Relaxed structures: I4/mmm NbPd3(001) on I4/mmm SnF4(001)

1 cell of NbPd3(001) on 1 of SnF4(001), with [010] along [100]; the film is strained by +4.3% and +4.3% in the plane and −4.6% along its normal. The learned potential PET-MAD placed the film on the substrate, for up to three pairs of terminations. DFT then relaxed up to 6 Å on each side of the interface, with the rest of the substrate held and the rest of the film rigid, and the same atoms of each slab alone.

The interface (20 F, 3 Nb, 9 Pd and 5 Sn atoms), relaxed in r2SCAN+rVV10:
37
Lattice="4.0647 0 0 0 4.0647 0 0 0 44.8" pbc="T T F"
F 4.053 0 6.929
F 4.063 2.03 8.791
F 2.028 4.061 8.791
Sn 4.061 4.061 8.806
F 4.061 0.003 10.696
F 2.03 2.034 10.829
F 2.032 0 12.721
F 0 2.032 12.721
Sn 2.032 2.032 12.721
F 0 0 14.623
F 2.032 2.032 14.621
Sn 0 0 16.524
F 2.032 0 16.524
F 0 2.032 16.524
F 0 0 18.424
F 2.032 2.032 18.427
F 2.032 0 20.327
F 0 2.032 20.327
Sn 2.032 2.032 20.327
F 0.028 0.012 22.176
F 2.039 2.036 22.237
Sn 0.096 0.043 24.095
F 2.127 0.037 24.381
F 0.081 2.074 24.382
F 0.108 0.047 26.239
Nb 0.138 0.052 28.262
Pd 2.166 2.084 28.266
Pd 2.173 0.052 30.114
Pd 0.138 2.085 30.114
Pd 0.141 0.053 32.033
Nb 2.173 2.085 32.059
Pd 2.173 0.052 33.914
Pd 0.141 2.085 33.914
Pd 2.17 2.084 35.844
Nb 0.142 0.06 35.874
Pd 2.173 0.053 37.613
Pd 0.14 2.087 37.613

The strained slab of I4/mmm NbPd3(001) alone (3 Nb and 9 Pd atoms), relaxed in r2SCAN+rVV10:
12
Lattice="4.0647 0 0 0 4.0647 0 0 0 22.4" pbc="T T F"
Pd 2.194 2.079 6.477
Nb 0.161 0.052 6.593
Pd 2.194 0.049 8.368
Pd 0.161 2.082 8.369
Pd 0.161 0.049 10.3
Nb 2.193 2.083 10.342
Pd 2.194 0.049 12.182
Pd 0.162 2.082 12.182
Nb 0.163 0.056 14.142
Pd 2.191 2.081 14.112
Pd 2.194 0.049 15.881
Pd 0.161 2.083 15.881

The interface (20 F, 3 Nb, 9 Pd and 5 Sn atoms), relaxed in r2SCAN+rVV10:
37
Lattice="4.0647 0 0 0 4.0647 0 0 0 44.8" pbc="T T F"
F 4.053 0 7.188
F 4.063 2.03 9.051
F 2.028 4.061 9.051
Sn 4.061 4.061 9.066
F 4.061 0.003 10.956
F 2.03 2.034 11.089
F 2.032 0 12.98
F 0 2.032 12.98
Sn 2.032 2.032 12.98
F 0 0 14.883
F 2.032 2.032 14.88
Sn 0 0 16.783
F 2.032 0 16.783
F 0 2.032 16.783
F 0 0 18.683
F 2.032 2.032 18.686
F 2.032 0 20.586
F 0 2.032 20.586
Sn 2.032 2.032 20.586
F 4.057 4.052 22.426
F 2.03 2.032 22.491
Sn 4.049 4.051 24.329
F 4.052 2.019 24.503
F 2.016 4.052 24.503
F 4.046 4.05 26.294
Pd 3.952 1.909 28.206
Pd 1.922 3.938 28.206
Nb 3.948 3.933 29.941
Pd 1.918 1.904 29.985
Pd 3.95 1.904 31.923
Pd 1.919 3.936 31.923
Nb 1.915 1.906 33.749
Pd 3.954 3.933 33.801
Pd 3.955 1.903 35.723
Pd 1.921 3.934 35.722
Nb 3.953 3.943 37.498
Pd 1.92 1.898 37.563

The strained slab of I4/mmm NbPd3(001) alone (3 Nb and 9 Pd atoms), relaxed in r2SCAN+rVV10:
12
Lattice="4.0647 0 0 0 4.0647 0 0 0 22.4" pbc="T T F"
Pd 3.937 1.892 6.523
Pd 1.905 3.924 6.523
Pd 1.905 1.891 8.274
Nb 3.937 3.925 8.277
Pd 3.937 1.891 10.23
Pd 1.905 3.924 10.229
Nb 1.902 1.894 12.065
Pd 3.94 3.921 12.117
Pd 3.942 1.891 14.039
Pd 1.908 3.922 14.038
Nb 3.939 3.931 15.814
Pd 1.907 1.886 15.879
